Relaxed structures from a DFT study of an O vacancy in amorphous Ga-Zn oxide (Ga:Zn = 1:2)

They can include metastable forms and reference structures, such as a clean host or a free molecule. Learned potentials proposed many of the starting structures, and made any amorphous part.

A periodic cell (Ga24O83Zn48, charge +2), relaxed in r2SCAN:
155
Lattice="12.5613 0 0 0 12.5613 0 0 0 12.5613" pbc="T T T"
O 4.705 2.598 0.006
Zn 10.698 8.953 0.025
Zn 0.433 3.978 0.111
O 5.323 11.932 0.066
O 2.127 12.168 0.312
Zn 6.323 3.569 0.491
O 6.485 9.159 0.472
O 7.469 1.818 0.692
O 11.275 10.835 0.775
O 3.004 9.704 0.861
Ga 8.8 6.373 0.967
O 0.614 7.754 0.975
Ga 6.528 10.906 0.975
O 10.345 7.353 1.137
O 9.044 4.482 1.205
Zn 4.69 8.816 1.157
Zn 3.258 2.561 1.268
O 8.168 11.602 1.343
Zn 3.846 11.814 1.39
Zn 0.638 11.655 1.522
Zn 10.783 3.785 1.742
O 12.339 5.034 1.796
Ga 9.899 11.365 1.916
Ga 11.923 6.837 1.98
O 4.424 7.198 2.017
Zn 1.679 8.918 2.106
Ga 7.934 0.932 2.246
O 6.289 4.356 2.2
Zn 5.933 6.213 2.303
O 5.156 10.503 2.276
O 9.875 0.64 2.37
O 0.314 0.824 2.422
O 7.843 6.605 2.53
O 3.535 0.871 2.552
Ga 8.036 4.302 2.823
O 2.206 3.138 2.903
O 1.156 10.695 3.132
O 6.595 0.098 3.269
Ga 1.867 1.306 3.3
Ga 11.311 1.218 3.367
O 7.982 2.498 3.375
Zn 0.488 4.183 3.413
O 11.377 3.056 3.536
O 10.318 10.473 3.457
O 12.141 7.434 3.677
Zn 3.894 7.376 3.828
Zn 4.902 0.915 3.935
O 2.2 8.299 3.912
Ga 5.9 11.031 3.85
Zn 3.198 4.275 4.139
O 9.16 4.895 4.184
Zn 12.072 11.02 4.229
O 4.557 5.573 4.314
Zn 8.659 6.75 4.338
O 7.078 9.791 4.414
Zn 2.66 10.332 4.391
O 1.509 5.232 4.627
O 4.338 11.538 4.738
Ga 1.047 7.008 4.847
Zn 8.952 10.28 4.781
O 11.395 0.259 4.947
O 1.71 0.984 5.073
Ga 7.442 2.432 5.138
Zn 10.209 3.572 5.123
Zn 11.287 8.406 5.167
O 6.945 6.805 5.343
O 4.631 8.532 5.301
O 5.827 1.612 5.433
O 9.367 8.342 5.375
Ga 6.423 8.536 5.551
Ga 5.717 5.501 5.704
O 12.28 9.945 5.813
O 9.054 2.169 5.932
O 3.462 3.48 6.004
O 6.796 4.036 6.07
Zn 9.688 0.349 6.236
O 12.139 6.94 6.228
O 8.6 11.392 6.283
Ga 2.55 1.945 6.377
O 2.231 7.179 6.425
O 2.664 10.213 6.42
Zn 12.519 0.802 6.468
Ga 3.462 8.504 6.71
Zn 4.175 11.655 6.68
Zn 5.189 2.741 6.812
O 11.208 4.005 6.769
Zn 2.831 5.268 6.782
Ga 10.988 5.785 7.13
Ga 8.825 8.039 7.145
Ga 0.921 10.272 7.126
O 9.182 6.221 7.159
O 4.746 5.698 7.312
O 7.11 8.782 7.278
O 3.633 0.834 7.413
O 1.114 2.068 7.519
Zn 7.984 4.749 7.486
Zn 7.282 11.075 7.588
O 10.867 0.936 7.692
Zn 0.745 7.025 7.93
O 0.727 11.947 7.872
Zn 0.309 3.72 8.091
O 5.463 11.495 8.143
Zn 10.188 2.702 8.168
O 1.583 5.163 8.247
O 4.26 8.495 8.344
O 1.025 8.953 8.437
O 9.68 8.643 8.643
Zn 1.969 0.651 8.748
O 5.447 3.046 8.655
O 8.569 3.499 8.738
Zn 6.032 7.659 8.658
O 11.664 6.225 8.793
Ga 5.098 4.838 8.949
Zn 11.658 12.409 9.004
Zn 4.839 0.755 9.129
O 6.723 5.83 9.211
O 8.12 11.241 9.346
O 11.639 3.222 9.498
Zn 2.784 8.787 9.604
Zn 5.227 10.237 9.624
Zn 7.151 2.707 9.688
Zn 10.363 7.279 9.84
Ga 9.365 10.043 9.809
Zn 12.474 9.436 9.912
O 11.037 10.833 9.944
Zn 2.105 5.535 10.113
O 6.426 8.828 10.129
O 3.123 1.238 10.162
Zn 8.256 0.261 10.285
O 6.427 1.003 10.253
O 3.85 4.751 10.262
Zn 11.361 4.882 10.387
O 3.46 10.444 10.355
O 0.033 0.524 10.718
Ga 7.877 5.441 10.691
O 9.659 5.732 10.714
O 2.094 7.413 10.673
O 9.466 1.429 10.981
Zn 11.322 1.973 10.965
Zn 3.566 3.01 10.998
O 11.658 8.084 11.089
O 7.341 3.831 11.375
O 0.472 5.426 11.366
O 9.07 9.249 11.466
O 0.776 10.178 11.464
Zn 1.722 1.04 11.611
Ga 7.376 8.492 11.624
Zn 11.923 11.522 11.642
Ga 0.643 7.276 11.761
Ga 2.486 10.564 11.877
Zn 5.937 1.079 12.15
O 7.597 6.694 12.116
Zn 8.959 2.8 12.268
O 1.948 2.833 12.361
O 11.166 3.132 12.518

A periodic cell (Ga24O83Zn48, charge +2), relaxed in HSE06:
155
Lattice="12.5613 0 0 0 12.5613 0 0 0 12.5613" pbc="T T T"
O 4.706 2.611 0.024
Zn 10.701 8.956 0.018
Zn 0.432 3.981 0.103
O 5.33 11.948 0.085
O 2.119 12.163 0.308
Zn 6.323 3.579 0.497
O 6.478 9.18 0.452
O 7.47 1.826 0.701
O 11.267 10.85 0.771
O 3.003 9.717 0.868
Ga 8.822 6.394 0.983
O 0.634 7.739 0.974
Ga 6.528 10.914 0.983
O 10.375 7.353 1.127
Zn 4.687 8.825 1.144
O 9.052 4.51 1.227
Zn 3.249 2.559 1.277
O 8.168 11.607 1.343
Zn 3.845 11.815 1.389
Zn 0.643 11.656 1.533
Zn 10.789 3.801 1.73
O 12.347 5.036 1.793
Ga 9.898 11.374 1.917
Ga 11.94 6.839 1.98
O 4.447 7.211 2.016
Zn 1.688 8.907 2.109
Ga 7.929 0.924 2.247
O 6.324 4.423 2.178
Zn 5.999 6.286 2.253
O 5.165 10.503 2.276
O 9.867 0.644 2.377
O 0.314 0.818 2.439
O 7.872 6.716 2.516
O 3.527 0.867 2.559
Ga 8.041 4.277 2.821
O 2.204 3.128 2.913
O 1.157 10.686 3.136
O 6.6 0.081 3.273
Ga 1.866 1.302 3.308
Ga 11.306 1.22 3.367
O 7.94 2.491 3.37
Zn 0.487 4.175 3.402
O 11.369 3.055 3.527
O 10.31 10.488 3.457
O 12.149 7.431 3.676
Zn 3.901 7.355 3.825
Zn 4.907 0.887 3.941
O 2.207 8.283 3.911
Ga 5.903 11.016 3.851
Zn 3.175 4.273 4.162
O 9.132 4.897 4.178
Zn 12.067 11.018 4.234
O 4.534 5.563 4.344
Zn 8.644 6.76 4.328
O 7.069 9.777 4.423
Zn 2.656 10.313 4.398
O 1.49 5.228 4.622
O 4.349 11.521 4.743
Ga 1.05 6.999 4.843
Zn 8.943 10.271 4.784
O 11.402 0.265 4.941
O 1.719 0.986 5.077
Ga 7.428 2.423 5.139
Zn 10.202 3.578 5.11
Zn 11.293 8.4 5.171
O 6.938 6.799 5.345
O 4.632 8.517 5.308
O 5.817 1.614 5.437
O 9.374 8.34 5.385
Ga 6.419 8.525 5.558
Ga 5.712 5.5 5.706
O 12.289 9.941 5.814
O 9.05 2.167 5.898
O 3.448 3.475 6.02
O 6.787 4.032 6.062
Zn 9.69 0.354 6.226
O 12.138 6.932 6.221
O 8.579 11.413 6.262
Ga 2.547 1.939 6.384
O 2.23 7.173 6.421
O 2.666 10.202 6.423
Zn 12.519 0.795 6.472
Ga 3.46 8.494 6.708
Zn 4.175 11.654 6.684
Zn 5.186 2.764 6.804
O 11.201 4.013 6.759
Zn 2.841 5.274 6.804
Ga 10.986 5.787 7.126
Ga 8.822 8.029 7.144
Ga 0.926 10.266 7.127
O 9.182 6.216 7.157
O 4.755 5.679 7.324
O 7.109 8.76 7.277
O 3.623 0.828 7.417
O 1.111 2.067 7.518
Zn 8.002 4.727 7.464
Zn 7.291 11.089 7.594
O 10.866 0.925 7.688
Zn 0.741 7.024 7.916
O 0.732 11.938 7.869
Zn 0.306 3.722 8.082
O 5.465 11.495 8.149
Zn 10.2 2.696 8.162
O 1.579 5.166 8.253
O 4.251 8.476 8.341
O 1.027 8.952 8.436
O 9.672 8.637 8.639
Zn 1.97 0.658 8.742
O 5.445 3.044 8.656
O 8.556 3.457 8.698
Zn 6.031 7.661 8.672
O 11.662 6.228 8.782
Ga 5.101 4.832 8.964
Zn 11.667 12.399 8.995
Zn 4.838 0.77 9.129
O 6.703 5.83 9.248
O 8.143 11.243 9.339
O 11.636 3.227 9.491
Zn 2.787 8.777 9.605
Zn 5.22 10.238 9.627
Zn 7.143 2.724 9.694
Zn 10.369 7.281 9.835
Ga 9.373 10.037 9.8
Zn 12.482 9.43 9.917
O 11.042 10.822 9.931
Zn 2.111 5.541 10.115
O 6.428 8.835 10.133
O 3.119 1.241 10.165
Zn 8.238 0.257 10.295
O 6.427 1.013 10.263
O 3.845 4.74 10.263
Zn 11.359 4.89 10.374
O 3.461 10.424 10.376
O 0.025 0.528 10.714
Ga 7.867 5.456 10.709
O 9.645 5.728 10.675
O 2.094 7.412 10.684
O 9.471 1.408 10.985
Zn 11.316 1.979 10.957
Zn 3.558 3.009 11.02
O 11.665 8.077 11.088
O 7.357 3.838 11.382
O 0.468 5.425 11.362
O 9.073 9.254 11.457
O 0.771 10.182 11.466
Zn 1.716 1.035 11.607
Ga 7.381 8.504 11.623
Zn 11.913 11.52 11.627
Ga 0.643 7.266 11.763
Ga 2.476 10.56 11.883
O 7.622 6.712 12.127
Zn 5.931 1.093 12.158
Zn 8.957 2.781 12.257
O 1.944 2.824 12.369
O 11.162 3.133 12.515

A periodic cell (Ga24O83Zn48, charge +2), relaxed in r2SCAN:
155
Lattice="12.5613 0 0 0 12.5613 0 0 0 12.5613" pbc="T T T"
O 4.762 2.709 0.121
Zn 0.45 4.011 0.106
Zn 10.811 8.966 0.091
Ga 9.205 6.111 0.296
O 5.434 11.944 0.329
Ga 6.997 10.986 0.375
O 2.266 12.107 0.448
Zn 6.505 3.551 0.493
O 6.495 9.23 0.558
O 2.888 9.38 0.637
O 7.585 1.752 0.666
O 11.371 10.858 0.774
O 0.539 7.779 1.003
O 10.334 7.285 1.127
O 9.176 4.496 1.215
Zn 4.672 9.034 1.225
Zn 3.309 2.674 1.422
Zn 6.141 6.384 1.429
O 8.253 11.543 1.594
Zn 0.722 11.592 1.597
Zn 3.937 11.922 1.559
Zn 10.847 3.639 1.709
O 12.34 4.991 1.768
Ga 11.901 6.796 2.009
O 4.682 7.291 1.958
Ga 10.036 11.391 1.964
O 6.531 4.648 2.064
Zn 1.726 8.864 2.122
Ga 7.954 0.868 2.28
O 9.938 0.676 2.41
O 0.369 0.769 2.521
O 3.56 0.982 2.666
O 4.449 10.396 2.688
Ga 8.162 4.285 2.781
O 2.154 3.149 3.002
O 6.479 0.131 3.148
O 1.273 10.634 3.183
Ga 11.368 1.199 3.447
Ga 1.886 1.317 3.441
O 7.98 2.526 3.364
Zn 0.463 4.207 3.426
O 11.368 3.047 3.545
O 10.449 10.479 3.495
Zn 3.972 7.233 3.695
O 12.085 7.346 3.725
Ga 5.872 11.039 3.711
O 2.231 8.079 3.83
O 9.266 5.039 4.048
Zn 4.92 0.929 4.076
O 7.078 9.772 4.184
Zn 3.025 10.289 4.229
Zn 12.214 11.038 4.275
Zn 3.038 4.162 4.409
O 4.373 5.469 4.396
Zn 8.917 10.339 4.658
O 1.348 5.157 4.796
Zn 8.791 6.626 4.913
Ga 1.055 6.977 4.867
O 4.556 11.662 4.916
O 11.403 0.271 5.032
O 6.872 6.836 4.981
Zn 10.264 3.673 5.09
Zn 11.312 8.483 5.141
O 1.682 1.016 5.209
Ga 7.456 2.583 5.154
O 4.611 8.508 5.215
O 5.885 1.76 5.449
Ga 6.419 8.562 5.371
O 9.385 8.484 5.46
Ga 5.691 5.542 5.597
O 6.946 4.242 5.912
O 12.303 9.972 5.855
O 8.379 11.648 5.944
O 9.069 2.361 5.983
Zn 9.642 0.461 6.123
O 3.333 3.453 6.269
O 12.117 7.034 6.295
O 2.728 10.21 6.365
O 2.221 7.199 6.459
Ga 2.44 1.866 6.633
Zn 12.443 0.652 6.689
Ga 3.5 8.499 6.671
O 11.167 4.141 6.783
Zn 4.176 11.635 6.785
Zn 5.032 2.481 6.949
Zn 2.835 5.33 6.885
O 9.113 6.348 7.012
O 7.03 8.748 7.141
Ga 1.001 10.311 7.113
Ga 10.945 5.917 7.174
Ga 8.816 8.252 7.229
O 4.811 5.809 7.285
Zn 7.88 4.84 7.445
Zn 7.267 11.319 7.431
O 3.79 0.899 7.459
O 10.725 1.012 7.697
O 1.003 2.035 7.746
O 0.736 11.92 7.909
Zn 0.706 7.135 7.965
Zn 10.161 2.836 8.098
Zn 0.297 3.784 8.055
O 5.513 11.459 8.244
O 1.484 5.283 8.308
O 4.255 8.521 8.343
O 5.73 3.209 8.52
O 1.01 9.019 8.479
Zn 6.037 7.678 8.577
O 9.483 8.78 8.798
O 8.604 3.789 8.873
Ga 5.159 4.89 8.884
O 11.45 6.411 8.872
O 8.55 11.525 8.871
Zn 10.351 12.404 9.09
Zn 1.412 0.643 9.207
O 6.819 5.851 9.159
Zn 4.583 0.486 9.305
O 11.552 3.402 9.466
Zn 2.759 8.908 9.588
Zn 7.13 2.6 9.689
Zn 5.318 10.121 9.662
Zn 12.356 9.64 9.852
Zn 2.192 5.608 10.121
Zn 10.273 7.523 10.051
Ga 9.012 10.125 10.108
O 3.882 4.693 10.169
O 6.521 8.711 10.153
O 10.809 10.873 10.183
O 6.206 1.034 10.326
O 3.026 1.245 10.27
Ga 8.131 5.035 10.261
Zn 11.497 5.082 10.345
Zn 7.921 0.133 10.368
O 3.579 10.524 10.371
O 9.489 1.311 10.577
O 2.187 7.465 10.681
Zn 11.381 2.018 10.787
O 0.193 0.693 10.85
O 9.646 5.791 11.02
Zn 3.581 3.012 11.061
O 11.783 8.189 11.114
O 0.851 10.415 11.27
O 7.837 11.05 11.32
O 7.515 3.708 11.359
O 0.53 5.493 11.4
O 9.14 8.729 11.465
Zn 11.956 11.656 11.604
Ga 0.75 7.373 11.785
Ga 7.322 8.334 11.754
Zn 1.808 1.071 11.906
Ga 2.541 10.572 11.879
Zn 9.09 2.5 12.151
Zn 5.833 1.106 12.262
O 2.015 2.917 12.484
O 11.119 3.013 12.464
O 7.445 6.62 12.522

A periodic cell (Ga24O83Zn48, charge +2), relaxed in HSE06:
155
Lattice="12.5613 0 0 0 12.5613 0 0 0 12.5613" pbc="T T T"
O 4.769 2.708 0.12
Zn 0.458 4.015 0.11
Zn 10.808 8.965 0.089
Ga 9.202 6.122 0.293
O 5.45 11.948 0.338
Ga 7.005 10.984 0.385
O 2.266 12.105 0.439
Zn 6.51 3.546 0.494
O 6.501 9.234 0.562
O 7.592 1.751 0.667
O 2.892 9.396 0.653
O 11.361 10.867 0.774
O 0.539 7.766 1.002
O 10.336 7.285 1.128
O 9.178 4.517 1.221
Zn 4.675 9.03 1.234
Zn 3.315 2.676 1.422
Zn 6.139 6.387 1.419
Zn 0.733 11.598 1.603
O 8.262 11.552 1.59
Zn 3.94 11.92 1.552
Zn 10.845 3.659 1.709
O 12.342 4.996 1.768
O 4.673 7.283 1.948
Ga 11.9 6.798 2.011
Ga 10.039 11.4 1.969
O 6.539 4.656 2.053
Zn 1.727 8.85 2.123
Ga 7.957 0.869 2.279
O 9.94 0.68 2.419
O 0.375 0.769 2.531
O 3.561 0.984 2.659
O 4.457 10.402 2.693
Ga 8.161 4.288 2.775
O 2.161 3.148 3.004
O 6.496 0.119 3.156
O 1.273 10.63 3.181
Ga 11.373 1.203 3.445
Ga 1.895 1.321 3.437
O 7.97 2.534 3.355
Zn 0.469 4.2 3.417
O 11.37 3.047 3.542
O 10.444 10.493 3.498
Zn 3.974 7.221 3.689
O 12.087 7.343 3.724
Ga 5.874 11.035 3.716
O 2.23 8.061 3.826
O 9.254 5.037 4.049
Zn 4.933 0.917 4.067
O 7.072 9.771 4.202
Zn 3.024 10.3 4.225
Zn 12.211 11.036 4.28
Zn 3.03 4.168 4.418
O 4.375 5.462 4.4
Zn 8.913 10.335 4.668
O 1.342 5.155 4.788
Zn 8.776 6.626 4.912
Ga 1.056 6.969 4.859
O 4.564 11.661 4.916
O 11.412 0.282 5.028
O 6.862 6.833 4.974
Ga 7.45 2.599 5.143
Zn 10.26 3.672 5.085
Zn 11.315 8.477 5.148
O 1.704 1.02 5.2
O 4.611 8.497 5.219
O 5.872 1.797 5.427
Ga 6.413 8.553 5.375
O 9.389 8.48 5.469
Ga 5.688 5.542 5.6
O 6.945 4.249 5.917
O 12.311 9.968 5.855
O 9.059 2.362 5.962
O 8.387 11.651 5.954
Zn 9.645 0.473 6.108
O 3.317 3.457 6.274
O 12.113 7.021 6.289
O 2.729 10.206 6.363
O 2.217 7.199 6.453
Ga 2.438 1.867 6.629
Zn 12.436 0.65 6.699
Ga 3.494 8.496 6.663
O 11.16 4.145 6.784
Zn 4.168 11.644 6.782
Zn 5.021 2.499 6.935
Zn 2.837 5.337 6.899
O 9.114 6.347 7.008
O 7.028 8.716 7.138
Ga 1.005 10.31 7.111
Ga 10.94 5.916 7.172
Ga 8.812 8.244 7.229
O 4.815 5.794 7.291
Zn 7.879 4.843 7.45
Zn 7.272 11.341 7.441
O 3.792 0.91 7.452
O 10.716 1.012 7.695
O 1.003 2.039 7.736
Zn 0.7 7.136 7.949
O 0.757 11.922 7.895
Zn 10.172 2.84 8.103
Zn 0.298 3.786 8.052
O 5.508 11.463 8.239
O 1.482 5.289 8.316
O 4.245 8.511 8.334
O 5.726 3.203 8.518
O 1.009 9.02 8.474
Zn 6.034 7.679 8.587
O 9.468 8.774 8.798
O 8.606 3.79 8.873
Ga 5.163 4.882 8.889
O 11.441 6.413 8.865
O 8.541 11.521 8.887
Zn 10.327 12.411 9.093
Zn 1.407 0.653 9.203
O 6.817 5.841 9.17
Zn 4.594 0.512 9.293
O 11.559 3.405 9.469
Zn 2.757 8.893 9.587
Zn 7.125 2.608 9.69
Zn 5.298 10.121 9.652
Zn 12.365 9.631 9.861
Zn 2.199 5.615 10.126
Zn 10.267 7.525 10.051
Ga 9.023 10.122 10.109
O 3.886 4.692 10.168
O 6.497 8.71 10.165
O 10.811 10.867 10.169
O 6.221 1.033 10.326
O 3.029 1.254 10.262
Ga 8.134 5.029 10.26
Zn 11.497 5.09 10.336
Zn 7.925 0.117 10.395
O 3.566 10.502 10.383
O 9.498 1.298 10.579
O 2.181 7.463 10.694
O 0.191 0.692 10.847
Zn 11.388 2.027 10.797
O 9.638 5.793 11.019
Zn 3.581 3.017 11.073
O 11.782 8.18 11.115
O 0.843 10.407 11.284
O 7.853 11.034 11.335
O 7.524 3.707 11.357
O 0.527 5.488 11.401
O 9.137 8.726 11.46
Zn 11.948 11.65 11.592
Ga 0.744 7.361 11.788
Ga 7.319 8.346 11.752
Zn 1.812 1.067 11.891
Ga 2.531 10.561 11.884
Zn 9.095 2.489 12.146
Zn 5.837 1.106 12.26
O 2.019 2.91 12.489
O 11.119 3.009 12.474
O 7.448 6.637 12.522

A periodic cell (Ga24O83Zn48, charge +2), relaxed in r2SCAN:
155
Lattice="12.5613 0 0 0 12.5613 0 0 0 12.5613" pbc="T T T"
O 11.149 3.113 0.006
Zn 10.693 8.914 0.038
Zn 0.435 3.987 0.142
O 2.116 12.165 0.297
Zn 6.372 3.499 0.426
O 7.533 1.741 0.493
O 6.636 9.137 0.641
Ga 6.709 10.953 0.724
O 11.344 10.784 0.823
Ga 8.771 6.357 0.988
O 0.623 7.749 0.997
O 3.108 9.819 0.994
Zn 3.336 2.591 1.187
O 9.021 4.481 1.187
O 10.31 7.356 1.181
Zn 4.82 8.938 1.213
O 8.298 11.658 1.244
Zn 0.622 11.669 1.548
Zn 3.707 11.78 1.504
Zn 10.729 3.784 1.791
O 12.297 5.036 1.801
Ga 9.975 11.341 1.95
Ga 11.903 6.842 1.993
O 4.465 7.327 2.025
Ga 8.137 0.948 2.052
O 6.243 4.296 2.122
Zn 1.665 8.926 2.121
O 5.405 11.034 2.092
O 10.035 0.634 2.283
Zn 5.822 6.123 2.311
O 0.333 0.86 2.41
O 3.548 0.92 2.431
O 7.786 6.498 2.553
O 2.221 3.244 2.802
Ga 7.983 4.345 2.837
O 1.204 10.717 3.143
Ga 1.881 1.436 3.156
O 8.097 2.506 3.152
Ga 11.351 1.236 3.403
Zn 0.45 4.219 3.429
O 10.342 10.507 3.522
O 7.251 0.132 3.596
O 11.37 3.066 3.575
O 12.125 7.468 3.677
Zn 3.871 7.412 3.822
Ga 6.077 11.265 3.796
O 2.173 8.306 3.917
Zn 3.2 4.317 4.12
O 9.154 4.893 4.2
O 4.573 5.624 4.222
Zn 4.295 0.804 4.288
O 7.053 9.834 4.328
Zn 12.121 11.028 4.269
Zn 8.631 6.748 4.358
Zn 2.677 10.264 4.44
O 1.497 5.247 4.616
Ga 7.402 1.723 4.687
O 4.45 11.429 4.743
Zn 8.922 10.312 4.803
O 2.308 0.985 4.868
Ga 1.007 7.014 4.854
O 11.53 0.282 4.973
Zn 10.063 3.471 5.147
Zn 11.248 8.414 5.181
O 5.686 1.578 5.305
O 6.926 6.923 5.334
O 4.585 8.551 5.308
O 9.336 8.373 5.381
Ga 6.382 8.646 5.525
O 8.883 1.981 5.734
Ga 5.695 5.615 5.671
O 12.308 9.921 5.823
O 6.732 4.126 5.864
O 3.468 3.529 5.975
O 12.1 6.932 6.217
Zn 9.556 0.332 6.425
Ga 2.613 1.977 6.378
O 2.172 7.18 6.414
O 8.554 11.334 6.368
O 2.67 10.209 6.45
Zn 12.363 0.838 6.596
Zn 5.361 2.927 6.611
Ga 3.442 8.45 6.734
O 11.129 3.973 6.756
Zn 2.794 5.266 6.784
Zn 4.207 11.534 6.782
Zn 8.103 4.58 7.069
Ga 10.948 5.762 7.098
O 9.154 6.22 7.1
Ga 8.755 8.027 7.138
O 4.68 5.76 7.244
Ga 0.919 10.266 7.156
O 7.067 8.856 7.275
O 3.584 0.759 7.399
O 1.081 2.06 7.375
Zn 7.229 10.982 7.695
O 10.764 0.937 7.817
Zn 0.711 7.029 7.92
O 0.672 11.949 7.894
Zn 0.235 3.712 7.992
O 1.524 5.144 8.224
O 4.2 8.387 8.35
O 5.453 11.506 8.273
O 5.4 3.142 8.512
O 1.035 8.949 8.453
Zn 10.121 2.637 8.591
O 8.526 3.62 8.601
Zn 1.979 0.61 8.699
O 9.57 8.617 8.68
O 11.627 6.221 8.767
Zn 6.001 7.868 8.783
Ga 5.076 4.948 8.884
Zn 4.864 0.894 8.965
Zn 11.626 12.366 9.073
O 6.586 6.008 9.323
O 8.18 11.297 9.388
Zn 7.089 2.87 9.553
O 11.751 3.217 9.558
Zn 2.881 8.796 9.657
Zn 10.329 7.26 9.824
Zn 12.505 9.367 9.943
Ga 9.357 10.036 9.853
O 11.064 10.766 9.987
O 6.465 1.128 10.063
O 3.101 1.264 10.105
Zn 2.076 5.54 10.08
Zn 8.285 0.399 10.174
O 3.822 4.764 10.201
Zn 5.412 10.71 10.176
O 6.416 9.013 10.256
Zn 11.391 4.916 10.366
O 3.481 10.444 10.437
O 9.525 1.681 10.648
Ga 7.834 5.505 10.636
O 9.641 5.695 10.689
O 2.081 7.419 10.667
O 0.034 0.463 10.771
Zn 3.569 3.028 10.92
Zn 11.439 1.967 11.066
O 11.635 8.035 11.1
O 7.344 3.867 11.305
O 0.473 5.426 11.386
O 9.071 9.28 11.526
Zn 1.761 1.047 11.581
O 0.797 10.053 11.551
Ga 7.385 8.491 11.678
Zn 11.976 11.434 11.674
Ga 0.649 7.274 11.777
Ga 2.487 10.536 11.926
O 5.735 11.686 11.938
Zn 5.958 1.026 11.957
Zn 9.001 2.921 12.127
O 7.608 6.703 12.121
O 1.959 2.844 12.338
O 4.753 2.508 12.448

A periodic cell (Ga24O83Zn48, charge +2), relaxed in HSE06:
155
Lattice="12.5613 0 0 0 12.5613 0 0 0 12.5613" pbc="T T T"
O 11.143 3.108 0.004
Zn 10.692 8.907 0.032
Zn 0.432 3.988 0.135
O 2.113 12.152 0.297
Zn 6.38 3.493 0.432
O 7.547 1.736 0.489
O 6.628 9.143 0.628
Ga 6.71 10.953 0.735
O 11.341 10.797 0.822
Ga 8.771 6.37 1.011
O 0.624 7.74 0.994
O 3.106 9.816 1.002
Zn 3.334 2.595 1.19
O 9.023 4.503 1.202
O 10.314 7.36 1.189
Zn 4.816 8.924 1.2
O 8.299 11.653 1.256
Zn 3.701 11.773 1.514
Zn 0.622 11.671 1.559
Zn 10.731 3.797 1.782
O 12.298 5.043 1.795
Ga 11.906 6.845 1.993
O 4.463 7.324 2.028
Ga 9.979 11.346 1.952
Ga 8.139 0.944 2.051
O 6.257 4.31 2.118
Zn 1.669 8.914 2.126
O 5.404 11.03 2.092
O 10.035 0.634 2.287
Zn 5.831 6.132 2.318
O 0.341 0.863 2.415
O 3.543 0.919 2.427
O 7.782 6.525 2.559
O 2.228 3.242 2.807
Ga 7.985 4.338 2.836
O 8.079 2.501 3.139
O 1.204 10.713 3.145
Ga 1.887 1.439 3.155
Ga 11.356 1.24 3.396
Zn 0.455 4.22 3.414
O 10.338 10.518 3.524
O 7.232 0.134 3.581
O 11.373 3.065 3.56
O 12.13 7.465 3.674
Zn 3.874 7.409 3.827
Ga 6.075 11.259 3.793
O 2.175 8.3 3.92
Zn 3.194 4.325 4.132
O 9.137 4.89 4.199
O 4.575 5.626 4.234
Zn 4.298 0.805 4.287
O 7.044 9.831 4.33
Zn 12.118 11.034 4.277
Zn 8.614 6.745 4.365
Zn 2.666 10.255 4.449
O 1.493 5.253 4.603
Ga 7.4 1.714 4.675
O 4.458 11.434 4.742
Zn 8.913 10.308 4.806
O 2.321 1.004 4.863
Ga 1.009 7.011 4.851
O 11.555 0.296 4.96
Zn 10.07 3.47 5.132
Zn 11.254 8.42 5.177
O 5.689 1.597 5.293
O 6.918 6.93 5.347
O 4.586 8.55 5.316
O 9.342 8.375 5.386
Ga 6.379 8.649 5.529
O 8.888 1.973 5.7
Ga 5.689 5.624 5.683
O 12.315 9.926 5.827
O 6.726 4.148 5.889
O 3.462 3.536 5.983
O 12.104 6.941 6.208
O 8.524 11.356 6.349
Zn 9.542 0.34 6.432
Ga 2.613 1.985 6.374
O 2.176 7.178 6.408
O 2.671 10.205 6.455
Zn 12.358 0.834 6.602
Zn 5.363 2.94 6.608
O 11.15 3.999 6.718
Ga 3.439 8.448 6.734
Zn 2.798 5.271 6.804
Zn 4.205 11.543 6.782
Zn 8.107 4.591 7.086
Ga 10.95 5.772 7.082
O 9.159 6.228 7.095
Ga 8.755 8.03 7.134
Ga 0.923 10.264 7.159
O 4.681 5.757 7.258
O 7.069 8.852 7.274
O 3.584 0.77 7.392
O 1.083 2.062 7.366
Zn 7.232 10.978 7.705
O 10.764 0.915 7.818
Zn 0.709 7.031 7.906
O 0.681 11.946 7.894
Zn 0.219 3.714 7.973
O 1.515 5.146 8.227
O 4.194 8.375 8.347
O 5.448 11.51 8.28
O 5.394 3.145 8.516
O 1.036 8.951 8.452
Zn 10.108 2.594 8.636
O 8.516 3.564 8.568
Zn 1.982 0.632 8.684
O 11.626 6.227 8.749
O 9.566 8.619 8.674
Zn 5.997 7.868 8.789
Ga 5.072 4.943 8.895
Zn 4.864 0.894 8.966
Zn 11.642 12.351 9.071
O 6.576 6.001 9.346
O 8.206 11.297 9.377
O 11.745 3.219 9.549
Zn 7.075 2.884 9.559
Zn 2.888 8.785 9.662
Zn 10.332 7.26 9.81
Ga 9.366 10.031 9.848
Zn 12.513 9.356 9.95
O 11.071 10.753 9.98
O 6.464 1.137 10.067
O 3.099 1.263 10.105
Zn 2.076 5.542 10.08
Zn 8.261 0.392 10.182
O 3.816 4.756 10.203
Zn 5.409 10.702 10.19
Zn 11.392 4.924 10.343
O 6.422 9.009 10.258
O 3.487 10.416 10.47
O 9.533 1.66 10.633
O 9.628 5.691 10.643
Ga 7.828 5.515 10.657
O 2.074 7.416 10.675
O 0.03 0.463 10.775
Zn 3.566 3.024 10.935
Zn 11.444 1.972 11.062
O 11.637 8.024 11.099
O 7.358 3.871 11.312
O 0.467 5.423 11.382
O 9.074 9.284 11.519
Zn 1.765 1.035 11.581
O 0.794 10.049 11.555
Ga 7.392 8.498 11.678
Zn 11.972 11.425 11.664
Ga 0.646 7.263 11.779
Ga 2.478 10.522 11.94
O 5.765 11.692 11.939
Zn 5.958 1.032 11.959
Zn 9.006 2.902 12.112
O 7.632 6.718 12.128
O 1.956 2.834 12.343
O 4.758 2.513 12.458
